Relaxed surfaces of HfCa6O8 (Fm-3m)

Miller indices refer to the conventional cell with roughly a = 9.5 Å. A slab's termination, or an adsorbate's site, needn't be the most stable one. Unless it was free, the lattice is the bulk crystal's, which may come from another functional.

A (100) slab (18 Ca, 3 Hf and 24 O atoms), relaxed in r2SCAN with the first 15 atoms held:
45
Lattice="6.7379 0 0 0 6.7379 0 0 0 27.2146" pbc="T T F"
O 3.369 3.369 12.274
O 3.369 0 12.558
Ca 1.684 1.684 12.558
Ca 5.053 1.684 12.558
O 0 3.369 12.558
Ca 1.684 5.053 12.558
Ca 5.053 5.053 12.558
O 0 0 12.841
Hf 0 0 14.94
Ca 3.369 0 14.94
O 1.484 1.484 14.94
O 5.254 1.484 14.94
Ca 0 3.369 14.94
O 1.484 5.254 14.94
O 5.254 5.254 14.94
O 0 0 7.587
O 3.369 0 7.882
Ca 1.629 1.629 7.862
Ca 5.109 1.629 7.862
O 0 3.369 7.882
Ca 1.629 5.109 7.862
Ca 5.109 5.109 7.862
O 3.369 3.369 8.035
Ca 3.369 0 10.189
O 1.887 1.887 10.176
O 4.851 1.887 10.176
Ca 0 3.369 10.189
Hf 3.369 3.369 10.156
O 1.887 4.851 10.176
O 4.851 4.851 10.176
O 0 0 17.035
Ca 1.663 1.663 17.333
Ca 5.075 1.663 17.333
Ca 1.663 5.075 17.333
Ca 5.075 5.075 17.333
O 3.369 0 17.353
O 0 3.369 17.353
O 3.369 3.369 17.535
Hf 3.369 3.369 19.509
O 1.918 1.918 19.648
O 4.82 1.918 19.648
O 1.918 4.82 19.648
O 4.82 4.82 19.648
Ca 3.369 0 19.765
Ca 0 3.369 19.765

A (311) slab (48 Ca, 8 Hf and 64 O atoms), relaxed in r2SCAN:
120
Lattice="6.7379 0 0 0 22.3472 0 0 0 26.5123" pbc="T T F"
Ca 4.999 9.061 7.607
Ca 6.701 3.156 7.733
Ca 1.549 20.399 7.653
O 0.228 22.126 7.783
O 3.562 10.516 7.913
O 5.281 4.647 8.394
O 1.407 4.677 8.359
O 6.617 10.253 8.352
O 1.764 16.134 8.417
O 4.874 16.084 8.399
O 3.24 21.525 8.376
Ca 1.801 11.454 8.81
Ca 5.137 0.23 8.948
Ca 5.049 11.814 8.909
Ca 6.669 17.308 8.893
Ca 3.334 5.984 8.956
Hf 3.356 17.173 8.992
Ca 1.766 0.653 9.124
Hf 0.004 5.99 9.15
O 5.254 7.392 9.211
O 1.877 18.813 9.26
O 1.485 7.247 9.633
O 4.792 18.6 9.648
O 0.005 2.152 9.708
O 3.355 13.134 9.758
O 0.006 13.1 9.873
O 3.397 1.994 9.995
Ca 1.688 14.66 10.127
Ca 5.012 14.706 10.233
Ca 0.104 9.153 10.286
Ca 3.424 20.272 10.286
Ca 5.021 3.517 10.514
Ca 1.706 3.565 10.566
O 3.308 16.398 10.82
O 6.681 5.214 10.941
O 3.377 5.11 11.098
O 6.72 16.295 11.056
O 1.502 10.807 11.16
O 5.274 10.83 11.182
O 4.886 22.041 11.202
O 1.874 22.078 11.236
Hf 0.015 12.173 11.723
Ca 1.638 17.795 11.742
Ca 3.371 12.177 11.764
Ca 5.038 17.768 11.765
Hf 3.394 1.009 11.882
Ca 6.735 1.028 11.902
Ca 1.712 6.641 11.921
Ca 5.014 6.636 11.945
O 1.483 13.505 12.446
O 5.285 13.527 12.42
O 4.867 2.35 12.541
O 1.902 2.369 12.502
O 6.728 8.118 12.5
O 3.34 19.3 12.516
O 3.378 8.011 12.817
O 0.01 19.196 12.767
Ca 0.031 15.214 13.096
Ca 5.063 9.656 13.234
Ca 1.694 9.644 13.279
Ca 1.69 20.836 13.254
Ca 5.059 20.811 13.258
Ca 3.4 4.085 13.417
O 3.379 0.104 13.745
O 0.009 11.289 13.695
O 6.709 0 13.996
O 3.359 11.182 14.012
O 1.498 16.95 13.972
O 5.271 16.931 14.011
O 1.916 5.773 14.092
O 4.852 5.795 14.066
Ca 1.645 12.664 14.567
Ca 5.081 12.659 14.591
Hf 0.025 18.29 14.63
Ca 3.366 18.272 14.611
Ca 1.669 1.532 14.747
Ca 0.002 7.123 14.748
Ca 5.007 1.504 14.771
Hf 3.384 7.127 14.789
O 1.905 8.47 15.33
O 1.517 19.606 15.31
O 5.243 19.569 15.276
O 4.871 8.493 15.352
O 0.008 14.19 15.414
O 3.351 3.005 15.456
O 3.313 14.086 15.572
O 6.677 2.902 15.692
Ca 5.075 15.735 15.946
Ca 1.652 15.783 15.999
Ca 3.473 10.147 16.226
Ca 0.055 21.375 16.226
Ca 1.643 4.594 16.279
Ca 5.057 4.64 16.386
O 0.028 17.306 16.518
O 3.375 6.2 16.639
O 6.724 6.166 16.754
O 3.374 17.148 16.804
O 1.423 0.7 16.864
O 4.854 12.053 16.879
O 5.246 0.487 17.252
O 1.885 11.908 17.301
Hf 3.373 13.31 17.363
Ca 5.135 18.647 17.388
Hf 6.725 2.127 17.52
Ca 3.3 1.991 17.619
Ca 1.68 7.486 17.603
Ca 6.703 13.315 17.556
Ca 1.768 19.07 17.564
Ca 5.169 7.846 17.702
O 1.505 3.216 18.113
O 5.133 3.166 18.095
O 1.912 14.653 18.118
O 6.609 20.122 18.137
O 3.248 9.047 18.16
O 4.776 14.623 18.153
O 0.193 8.784 18.599
O 3.597 19.521 18.729
Ca 3.333 16.144 18.78
Ca 1.63 10.239 18.905
Ca 4.918 21.249 18.859

A (210) slab (30 Ca, 5 Hf and 40 O atoms), relaxed in r2SCAN with the first 30 atoms held:
75
Lattice="9.5289 0 0 -4.7644 10.6536 0 0 0 24.9886" pbc="T T F"
O 4.764 3.323 10.579
Ca 2.382 3.196 10.833
Ca 7.147 3.196 10.833
O -2.099 8.523 10.833
Hf 0 8.523 10.833
O 2.099 8.523 10.833
O 0 3.069 11.086
O 0 10.4 11.771
Ca 2.382 0 11.898
Ca 7.147 0 11.898
O -2.382 5.327 11.898
Ca 0 5.327 11.898
O 2.382 5.327 11.898
Ca 4.764 5.327 11.898
O 0 0.254 12.025
O 0 7.584 12.71
Hf 0 2.131 12.964
O 2.099 2.131 12.964
O 7.43 2.131 12.964
Ca -2.382 7.458 12.964
Ca 2.382 7.458 12.964
O 4.764 7.331 13.217
O 0 4.008 13.902
Ca 2.382 4.261 14.029
Ca 7.147 4.261 14.029
O -2.382 9.588 14.029
Ca 0 9.588 14.029
O 2.382 9.588 14.029
Ca 4.764 9.588 14.029
O 4.764 4.515 14.156
O 0 2.15 7.68
Ca 2.143 2.436 7.673
O 4.764 2.448 7.709
Ca 7.386 2.436 7.673
O -2.349 7.609 7.728
Ca 0 7.564 7.71
O 2.349 7.609 7.728
Ca 4.764 7.642 7.691
O 4.764 9.601 8.614
Hf 4.764 4.136 8.807
O 2.71 4.234 8.787
O 6.818 4.234 8.787
Ca -2.504 9.534 8.814
Ca 2.504 9.534 8.814
O 0 9.472 8.927
O 4.764 6.124 9.42
Ca 4.764 1.016 9.626
Ca -2.371 6.354 9.618
Ca 2.371 6.354 9.618
Ca 0 1.039 9.651
O 2.401 1.11 9.661
O 7.128 1.11 9.661
O 0 6.669 9.838
O 0 1.174 14.874
Ca 2.326 1.094 15.236
Ca 7.203 1.094 15.236
O -2.655 6.422 15.211
O 2.655 6.422 15.211
Hf 4.764 6.404 15.202
O 4.764 0.928 15.431
O 4.764 8.32 15.947
Ca 4.764 3.263 16.048
O 2.395 3.251 16.062
O 7.134 3.251 16.062
Ca 0 3.164 16.156
Ca -2.486 8.589 16.161
Ca 2.486 8.589 16.161
O 0 8.743 16.162
O 4.764 5.313 16.953
Hf 0 10.445 17.031
Ca -2.19 5.201 17.13
Ca 2.19 5.201 17.13
O -1.973 10.526 17.223
O 1.973 10.526 17.223
O 0 4.957 17.391

A (111) slab (24 Ca, 4 Hf and 32 O atoms), relaxed in r2SCAN:
60
Lattice="6.7379 0 0 0 11.6704 0 0 0 26.023" pbc="T T F"
Ca 5.176 4.771 7.822
Ca 3.204 7.802 7.779
Ca 5.076 10.948 7.784
O 3.559 5.944 8.772
O 4.78 8.951 8.766
O 6.592 11.595 9.014
O 5.185 3.123 9.116
O 6.644 5.66 9.095
O 1.877 8.724 9.103
O 3.478 11.497 9.079
O 1.572 3.067 9.209
Ca 1.656 0.979 9.963
Ca 0.041 9.714 10.214
Ca 5.092 1.048 10.335
Hf 0.081 3.853 10.253
Ca 3.338 3.897 10.303
Ca 1.65 6.73 10.286
Hf 3.336 9.776 10.264
Ca 5.066 6.771 10.38
O 3.402 8.029 11.439
O 4.845 10.517 11.45
O 1.876 10.569 11.403
O 6.723 2.197 11.48
O 1.478 4.79 11.511
O 5.256 4.789 11.524
O 3.375 1.958 11.645
O 0.009 7.78 11.649
Ca 3.34 0.045 12.966
Ca 1.662 2.843 12.994
Ca 5.031 2.992 13.029
Ca 1.701 8.719 13.01
Ca 5.07 8.787 13.013
Ca 6.709 5.79 13.057
O 0.006 3.877 14.378
O 3.378 9.725 14.374
O 1.887 1.046 14.499
O 4.847 1.046 14.512
O 3.354 3.638 14.543
O 5.245 6.936 14.62
O 1.476 6.989 14.573
O 0.033 9.476 14.584
Ca 1.697 10.734 15.643
Ca 6.707 1.938 15.72
Ca 1.723 4.787 15.688
Ca 5.019 10.776 15.737
Hf 3.45 1.982 15.77
Hf 6.705 7.729 15.759
Ca 3.41 7.792 15.809
Ca 5.025 4.856 16.06
O 4.941 2.768 16.814
O 3.275 0.175 16.928
O 1.816 2.713 16.907
O 0.109 6.008 16.944
O 5.246 8.782 16.92
O 3.223 5.911 17.009
O 1.411 8.554 17.257
O 0.19 11.562 17.251
Ca 1.807 1.064 18.201
Ca 1.707 6.557 18.239
Ca 6.573 9.704 18.244
